Relaxed surfaces of Rh3SnGe2 (P6/mmm)

Miller indices refer to the conventional cell with roughly a = 5.4 Å, c = 3.9 Å. A slab's termination, or an adsorbate's site, needn't be the most stable one. Unless it was free, the lattice is the bulk crystal's, which may come from another functional.

A (0001) slab (8 Ge, 12 Rh and 4 Sn atoms), relaxed in LDA with the first 10 atoms held:
24
Lattice="5.4465 0 0 -2.7233 4.7168 0 0 0 29.8074" pbc="T T F"
Sn 0 0 12.97
Rh 2.723 0 12.97
Rh -1.362 2.358 12.97
Rh 1.362 2.358 12.97
Ge 2.723 1.572 14.904
Ge 0 3.145 14.904
Sn 0 0 16.837
Rh 2.723 0 16.837
Rh -1.362 2.358 16.837
Rh 1.362 2.358 16.837
Ge 2.723 1.572 7.345
Sn 0 0 8.956
Rh -1.341 2.37 9.159
Rh 1.341 2.37 9.159
Rh 0 4.693 9.159
Ge 2.723 1.572 11
Ge 0 3.145 11.072
Ge 2.723 1.572 18.735
Ge 0 3.145 18.807
Rh 2.723 0.024 20.648
Rh 1.383 2.346 20.648
Rh 4.064 2.346 20.648
Sn 0 0 20.851
Ge 0 3.145 22.463

A (0001) slab (8 Ge, 12 Rh and 4 Sn atoms), relaxed in LDA with the first 12 atoms held:
24
Lattice="5.4465 0 0 -2.7233 4.7168 0 0 0 27.874" pbc="T T F"
Sn 0 0 11.037
Rh 2.723 0 11.037
Rh -1.362 2.358 11.037
Rh 1.362 2.358 11.037
Ge 2.723 1.572 12.97
Ge 0 3.145 12.97
Sn 0 0 14.904
Rh 2.723 0 14.904
Rh -1.362 2.358 14.904
Rh 1.362 2.358 14.904
Ge 2.723 1.572 16.837
Ge 0 3.145 16.837
Sn 0 0 6.965
Rh 2.723 0 7.281
Rh -1.362 2.358 7.281
Rh 1.362 2.358 7.281
Ge 2.723 1.572 9.068
Ge 0 3.145 9.068
Sn 0 0 18.518
Rh 2.723 0 18.767
Rh -1.362 2.358 18.767
Rh 1.362 2.358 18.767
Ge 2.723 1.572 20.712
Ge 0 3.145 20.712

A (11-21) slab (20 Ge, 30 Rh and 10 Sn atoms), relaxed in LDA with the first 16 atoms held:
60
Lattice="9.4591 0 0 0 9.4337 0 0 0 25.4726" pbc="T T F"
Sn 3.162 0 11.623
Rh 7.891 0 11.623
Rh 3.162 4.717 11.623
Sn 7.891 4.717 11.623
Ge 0.013 1.572 12.736
Rh 2.377 2.358 12.736
Rh 7.107 2.358 12.736
Ge 4.742 3.145 12.736
Ge 4.742 6.289 12.736
Rh 2.377 7.075 12.736
Rh 7.107 7.075 12.736
Ge 0.013 7.861 12.736
Rh 1.593 0 13.85
Sn 6.323 0 13.85
Sn 1.593 4.717 13.85
Rh 6.323 4.717 13.85
Sn 6.758 0 7.615
Ge 3.333 1.966 8.039
Ge 3.333 7.467 8.039
Ge 8.089 3.093 8.167
Ge 8.089 6.341 8.167
Rh 5.734 2.427 8.38
Rh 5.734 7.007 8.38
Rh 0.939 2.198 8.457
Rh 0.939 7.235 8.457
Rh 2.433 0 9.114
Sn 9.275 0 9.3
Sn 4.833 4.717 9.344
Rh 9.427 4.717 9.362
Rh 5.02 0 9.527
Rh 3.886 2.299 10.449
Rh 3.886 7.135 10.449
Ge 1.585 3.2 10.491
Ge 1.585 6.234 10.491
Ge 6.337 1.689 10.552
Rh 8.684 2.422 10.553
Rh 8.684 7.012 10.553
Ge 6.337 7.745 10.552
Rh 5.53 2.295 14.92
Ge 7.877 3.028 14.921
Ge 7.877 6.406 14.921
Rh 5.53 7.139 14.92
Ge 3.17 1.517 14.981
Rh 0.869 2.418 15.024
Rh 0.869 7.016 15.024
Ge 3.17 7.917 14.981
Rh 9.194 4.717 15.945
Rh 4.787 0 16.11
Sn 9.381 0 16.129
Sn 4.939 4.717 16.173
Rh 2.322 4.717 16.359
Rh 3.816 2.518 17.016
Rh 3.816 6.915 17.016
Rh 8.48 2.29 17.093
Rh 8.48 7.144 17.093
Ge 6.125 1.624 17.306
Ge 6.125 7.81 17.306
Ge 1.422 2.751 17.434
Ge 1.422 6.683 17.434
Sn 7.456 4.717 17.857

A (10-10) slab (6 Ge, 9 Rh and 3 Sn atoms), relaxed in LDA with the first 6 atoms held:
18
Lattice="3.8668 0 0 0 5.4465 0 0 0 26.9182" pbc="T T F"
Ge 1.933 2.723 11.887
Rh 0 1.362 12.673
Rh 0 4.085 12.673
Ge 1.933 0 13.459
Rh 0 0 15.031
Sn 0 2.723 15.031
Ge 1.933 0 7.465
Rh 0 1.327 8.015
Rh 0 4.12 8.015
Ge 1.933 2.723 8.66
Sn 0 0 10.342
Rh 0 2.723 10.307
Ge 1.933 0 16.656
Rh 0 1.366 17.372
Rh 0 4.08 17.372
Ge 1.933 2.723 18.313
Rh 0 2.723 19.732
Sn 0 0 19.751

A (20-21) slab (12 Ge, 18 Rh and 6 Sn atoms), relaxed in LDA with the first 12 atoms held:
36
Lattice="5.4465 0 0 2.7233 9.0586 0 0 0 25.0785" pbc="T T F"
Ge 2.723 5.771 11.197
Rh 2.723 3.301 11.533
Sn 5.447 3.301 11.533
Rh 4.085 7.831 11.533
Rh 6.808 7.831 11.533
Ge 2.723 0.832 11.868
Ge 5.447 0.013 13.21
Rh 1.362 2.073 13.546
Rh 4.085 2.073 13.546
Rh 2.723 6.603 13.546
Sn 5.447 6.603 13.546
Ge 2.723 4.133 13.882
Ge 5.437 8.403 7.141
Rh 5.45 5.994 7.583
Rh 1.307 1.303 7.697
Rh 4.136 1.296 7.696
Ge 5.443 3.417 7.691
Sn 2.726 6.061 7.693
Ge 2.724 2.518 9.159
Sn 2.723 8.733 9.316
Rh 4.098 4.532 9.51
Rh 6.798 4.533 9.51
Rh 2.722 0.024 9.551
Ge 5.446 6.596 9.884
Ge 5.447 3.308 15.195
Rh 5.448 0.821 15.528
Rh 4.095 5.371 15.569
Rh 6.795 5.372 15.568
Sn 2.723 1.171 15.763
Ge 2.722 7.386 15.919
Sn 2.721 3.843 17.385
Ge 5.45 6.487 17.387
Rh 4.139 8.6 17.381
Rh 6.757 8.608 17.383
Rh 5.443 3.91 17.495
Ge 5.456 1.501 17.938
